Relaxed crystal structures

Ni2ZnGe (Fm-3m), no spin, relaxed in r2SCAN:
{"group": "Fm-3m", "cell": {"a": 5.736}, "sites": [["Ni", "8c", 0.25, 0.25, 0.25], ["Zn", "4a", 0, 0, 0], ["Ge", "4b", 0.5, 0.5, 0.5]]}

PrNiSb2 (P4/nmm), relaxed in r2SCAN:
{"group": "P4/nmm", "origin": 2, "cell": {"a": 4.397, "c": 9.922}, "sites": [["Sb", "2a", 0.75, 0.25, 0], ["Ni", "2b", 0.75, 0.25, 0.5], ["Pr", "2c", 0.25, 0.25, 0.2573], ["Sb", "2c", 0.25, 0.25, 0.6266]]}

NiPt3Zn4 (P2/m), relaxed in r2SCAN:
{"group": "P2/m", "cell": {"a": 4.43, "b": 2.836, "c": 8.832, "beta": 101.17}, "sites": [["Ni", "1a", 0, 0, 0], ["Pt", "1c", 0, 0, 0.5], ["Pt", "2m", 0.4799, 0, 0.2433], ["Zn", "1e", 0.5, 0.5, 0], ["Zn", "1h", 0.5, 0.5, 0.5], ["Zn", "2n", 0.9831, 0.5, 0.2399]]}

NiZnSb (P4/nmm), relaxed in r2SCAN:
{"group": "P4/nmm", "origin": 2, "cell": {"a": 4.149, "c": 5.776}, "sites": [["Ni", "2a", 0.75, 0.25, 0], ["Zn", "2c", 0.25, 0.25, 0.255], ["Sb", "2c", 0.25, 0.25, 0.7247]]}

NiZnSb (Pnma), relaxed in r2SCAN:
{"group": "Pnma", "cell": {"a": 7.393, "b": 3.995, "c": 6.911}, "sites": [["Zn", "4c", 0.0146, 0.25, 0.7339], ["Ni", "4c", 0.0878, 0.25, 0.0805], ["Sb", "4c", 0.7335, 0.25, 0.076]]}
